Relaxed structures: Cmcm DyCl3(001) on P63/mmc MoTe2(0001)

5 cells of DyCl3(001) on 10 of MoTe2(0001), with [1-10] along [1-100]; the film is strained by +0.1% and −2.4% in the plane and +0.9% along its normal. The learned potential PET-MAD placed the film on the substrate, for up to three pairs of terminations. DFT then relaxed up to 6 Å on each side of the interface, with the rest of the substrate held and the rest of the film rigid, and the same atoms of each slab alone.

The interface (75 Cl, 25 Dy, 40 Mo and 80 Te atoms), relaxed in r2SCAN+rVV10:
220
Lattice="0 6.1415 0 -17.7291 0 0 0 0 64" pbc="T T F"
Te -15.961 1.024 7.73
Te -12.415 1.024 7.73
Te -8.87 1.024 7.73
Te -5.324 1.024 7.73
Te -1.778 1.024 7.73
Te -14.188 4.094 7.73
Te -10.642 4.094 7.73
Te -7.097 4.094 7.73
Te -3.551 4.094 7.73
Te -0.005 4.094 7.73
Mo -14.19 2.048 9.52
Mo -10.644 2.048 9.52
Mo -7.099 2.048 9.52
Mo -3.553 2.048 9.52
Mo -0.007 2.048 9.52
Mo -15.963 5.119 9.52
Mo -12.417 5.119 9.52
Mo -8.871 5.119 9.52
Mo -5.326 5.119 9.52
Mo -1.78 5.119 9.52
Te -15.962 1.024 11.313
Te -12.416 1.024 11.313
Te -8.87 1.024 11.313
Te -5.325 1.024 11.313
Te -1.779 1.024 11.313
Te -14.189 4.094 11.313
Te -10.643 4.094 11.313
Te -7.098 4.094 11.313
Te -3.552 4.094 11.313
Te -0.006 4.094 11.313
Te -14.183 2.047 14.791
Te -10.637 2.047 14.791
Te -7.092 2.047 14.791
Te -3.546 2.047 14.791
Te 0 2.047 14.791
Te -15.956 5.118 14.791
Te -12.41 5.118 14.791
Te -8.865 5.118 14.791
Te -5.319 5.118 14.791
Te -1.773 5.118 14.791
Mo -15.956 1.024 16.587
Mo -12.41 1.024 16.587
Mo -8.865 1.024 16.587
Mo -5.319 1.024 16.587
Mo -1.773 1.024 16.587
Mo -14.183 4.094 16.587
Mo -10.637 4.094 16.587
Mo -7.092 4.094 16.587
Mo -3.546 4.094 16.587
Mo 0 4.094 16.587
Te -14.183 2.047 18.382
Te -10.637 2.047 18.382
Te -7.092 2.047 18.382
Te -3.546 2.047 18.382
Te 0 2.047 18.382
Te -15.956 5.118 18.382
Te -12.41 5.118 18.382
Te -8.865 5.118 18.382
Te -5.319 5.118 18.382
Te -1.773 5.118 18.382
Te -15.956 1.024 21.911
Te -12.41 1.024 21.911
Te -8.865 1.024 21.911
Te -5.319 1.024 21.911
Te -1.773 1.024 21.911
Te -14.183 4.094 21.911
Te -10.637 4.094 21.911
Te -7.092 4.094 21.911
Te -3.546 4.094 21.911
Te 0 4.094 21.911
Mo -14.183 2.047 23.706
Mo -10.637 2.047 23.706
Mo -7.092 2.047 23.706
Mo -3.546 2.047 23.706
Mo 0 2.047 23.706
Mo -15.956 5.118 23.706
Mo -12.41 5.118 23.706
Mo -8.865 5.118 23.706
Mo -5.319 5.118 23.706
Mo -1.773 5.118 23.706
Te -15.956 1.024 25.502
Te -12.41 1.024 25.502
Te -8.865 1.024 25.502
Te -5.319 1.024 25.502
Te -1.773 1.024 25.502
Te -14.183 4.094 25.502
Te -10.637 4.094 25.502
Te -7.092 4.094 25.502
Te -3.546 4.094 25.502
Te 0 4.094 25.502
Te -10.635 2.04 28.937
Te -12.404 5.117 28.939
Te -8.839 5.11 28.94
Te -14.191 2.046 28.951
Te -7.073 2.041 28.971
Te -3.532 2.048 29.006
Te -0.004 2.054 28.995
Te -15.962 5.123 28.982
Te -5.292 5.11 28.987
Te -1.768 5.12 29.011
Mo -12.412 1.024 30.736
Mo -8.871 1.01 30.736
Mo -14.163 4.089 30.743
Mo -10.619 4.094 30.722
Mo -15.946 1.038 30.772
Mo -5.314 1.01 30.78
Mo -1.761 1.026 30.802
Mo -17.719 4.094 30.795
Mo -7.084 4.096 30.76
Mo -3.54 4.092 30.807
Te -7.119 2.036 32.529
Te -10.642 2.055 32.513
Te -15.912 5.125 32.542
Te -12.379 5.113 32.517
Te -8.868 5.113 32.541
Te -17.708 2.049 32.595
Te -3.554 2.032 32.586
Te -14.16 2.056 32.553
Te -5.329 5.111 32.587
Te -1.756 5.121 32.594
Cl -9.795 1.117 35.929
Cl -6.253 2.384 35.97
Cl -2.735 3.606 35.954
Cl -16.956 4.832 35.958
Cl -13.4 6.087 35.951
Cl -1.797 0.842 37.398
Cl -15.98 2.083 37.4
Cl -12.444 3.319 37.379
Cl -8.894 4.525 37.418
Cl -5.341 5.755 37.412
Dy -7.724 0.808 37.597
Dy -4.179 2.04 37.601
Dy -0.647 3.267 37.595
Dy -14.838 4.514 37.587
Dy -11.281 5.735 37.58
Cl -13.454 0.155 39.145
Cl -9.911 1.383 39.137
Cl -6.362 2.604 39.157
Cl -2.819 3.839 39.153
Cl -17.005 5.068 39.151
Cl -3.795 0.91 40.22
Cl -0.251 2.139 40.218
Cl -14.435 3.374 40.212
Cl -10.893 4.602 40.212
Cl -7.346 5.824 40.218
Cl -15.448 0.203 41.792
Dy -9.531 0.281 41.793
Cl -11.902 1.431 41.792
Dy -5.985 1.509 41.793
Cl -8.356 2.66 41.792
Dy -2.439 2.737 41.793
Cl -4.811 3.888 41.792
Dy -16.622 3.966 41.793
Cl -1.265 5.116 41.792
Dy -13.077 5.194 41.793
Cl -3.805 0.927 43.357
Cl -0.259 2.156 43.357
Cl -14.442 3.384 43.357
Cl -10.896 4.612 43.357
Cl -7.351 5.84 43.357
Cl -13.446 0.129 44.498
Cl -9.9 1.357 44.498
Cl -6.354 2.586 44.498
Cl -2.809 3.814 44.498
Cl -16.992 5.042 44.498
Dy -7.72 0.773 46.062
Cl -1.803 0.853 46.063
Dy -4.175 2.002 46.062
Cl -15.987 2.081 46.063
Dy -0.629 3.23 46.062
Cl -12.441 3.309 46.063
Dy -14.812 4.458 46.062
Cl -8.895 4.537 46.063
Dy -11.266 5.686 46.062
Cl -5.349 5.766 46.063
Cl -13.447 0.13 47.625
Cl -9.901 1.358 47.625
Cl -6.355 2.587 47.625
Cl -2.809 3.815 47.625
Cl -16.992 5.043 47.625
Cl -3.804 0.926 48.767
Cl -0.259 2.154 48.767
Cl -14.442 3.382 48.767
Cl -10.896 4.611 48.767
Cl -7.35 5.839 48.767
Cl -15.448 0.203 50.33
Dy -9.531 0.281 50.331
Cl -11.902 1.431 50.33
Dy -5.985 1.509 50.331
Cl -8.356 2.66 50.33
Dy -2.439 2.737 50.331
Cl -4.811 3.888 50.33
Dy -16.622 3.966 50.331
Cl -1.265 5.116 50.33
Dy -13.077 5.194 50.331
Cl -3.802 0.921 51.908
Cl -0.256 2.149 51.908
Cl -14.44 3.378 51.908
Cl -10.894 4.606 51.908
Cl -7.348 5.834 51.908
Cl -13.463 0.154 53.026
Cl -9.918 1.382 53.026
Cl -6.372 2.61 53.026
Cl -2.826 3.839 53.026
Cl -17.009 5.067 53.026
Dy -7.745 0.813 54.58
Dy -4.199 2.041 54.58
Dy -0.653 3.269 54.58
Dy -14.836 4.497 54.58
Dy -11.29 5.726 54.58
Cl -1.809 0.846 54.723
Cl -15.992 2.075 54.723
Cl -12.446 3.303 54.723
Cl -8.9 4.531 54.723
Cl -5.354 5.76 54.723
Cl -9.823 1.105 56.259
Cl -6.277 2.333 56.259
Cl -2.731 3.562 56.259
Cl -16.914 4.79 56.259
Cl -13.368 6.018 56.259

The strained slab of Cmcm DyCl3(001) alone (75 Cl and 25 Dy atoms), relaxed in r2SCAN+rVV10:
100
Lattice="0 6.1415 0 -17.7291 0 0 0 0 33.6" pbc="T T F"
Cl -9.805 1.07 6.637
Cl -6.259 2.3 6.638
Cl -2.715 3.529 6.639
Cl -16.899 4.758 6.64
Cl -13.352 5.984 6.637
Cl -1.791 0.813 8.172
Cl -15.975 2.042 8.171
Cl -12.429 3.271 8.169
Cl -8.883 4.499 8.167
Cl -5.337 5.727 8.169
Dy -7.728 0.787 8.311
Dy -4.182 2.015 8.312
Dy -0.637 3.244 8.313
Dy -14.82 4.473 8.312
Dy -11.274 5.701 8.311
Cl -13.45 0.13 9.863
Cl -9.905 1.358 9.863
Cl -6.36 2.587 9.863
Cl -2.814 3.816 9.863
Cl -16.997 5.045 9.863
Cl -3.793 0.899 10.962
Cl -0.247 2.127 10.962
Cl -14.431 3.357 10.961
Cl -10.886 4.585 10.961
Cl -7.34 5.814 10.961
Cl -15.441 0.184 12.532
Dy -9.524 0.262 12.533
Cl -11.895 1.412 12.532
Dy -5.978 1.49 12.533
Cl -8.35 2.641 12.532
Dy -2.432 2.718 12.533
Dy -16.616 3.947 12.533
Cl -4.804 3.869 12.532
Cl -1.258 5.097 12.532
Dy -13.07 5.175 12.533
Cl -3.798 0.908 14.097
Cl -0.252 2.137 14.097
Cl -14.435 3.365 14.097
Cl -10.89 4.593 14.097
Cl -7.344 5.822 14.097
Cl -13.439 0.11 15.239
Cl -9.893 1.339 15.239
Cl -6.348 2.567 15.239
Cl -2.802 3.795 15.239
Cl -16.985 5.023 15.239
Dy -7.713 0.754 16.802
Cl -1.796 0.834 16.803
Dy -4.168 1.983 16.802
Cl -15.98 2.062 16.803
Dy -0.622 3.211 16.802
Cl -12.434 3.29 16.803
Dy -14.805 4.439 16.802
Cl -8.888 4.518 16.803
Dy -11.259 5.667 16.802
Cl -5.342 5.747 16.803
Cl -13.44 0.111 18.365
Cl -9.894 1.339 18.365
Cl -6.348 2.567 18.365
Cl -2.802 3.796 18.365
Cl -16.985 5.024 18.365
Cl -3.797 0.907 19.507
Cl -0.252 2.135 19.507
Cl -14.435 3.363 19.507
Cl -10.889 4.591 19.507
Cl -7.343 5.82 19.507
Cl -15.441 0.184 21.07
Dy -9.524 0.262 21.071
Cl -11.895 1.412 21.07
Dy -5.978 1.49 21.071
Cl -8.35 2.641 21.07
Dy -2.432 2.718 21.071
Dy -16.616 3.947 21.071
Cl -4.804 3.869 21.07
Cl -1.258 5.097 21.07
Dy -13.07 5.175 21.071
Cl -3.795 0.902 22.648
Cl -0.249 2.13 22.648
Cl -14.433 3.359 22.648
Cl -10.887 4.587 22.648
Cl -7.341 5.815 22.648
Cl -13.456 0.135 23.767
Cl -9.911 1.363 23.767
Cl -6.365 2.591 23.767
Cl -2.819 3.82 23.767
Cl -17.002 5.048 23.767
Dy -7.738 0.794 25.321
Dy -4.192 2.022 25.321
Dy -0.646 3.25 25.321
Dy -14.829 4.479 25.321
Dy -11.284 5.707 25.321
Cl -1.802 0.827 25.464
Cl -15.985 2.056 25.464
Cl -12.439 3.284 25.464
Cl -8.893 4.512 25.464
Cl -5.347 5.741 25.464
Cl -9.816 1.086 27
Cl -6.27 2.314 27
Cl -2.724 3.543 27
Cl -16.907 4.771 27
Cl -13.362 5.999 27
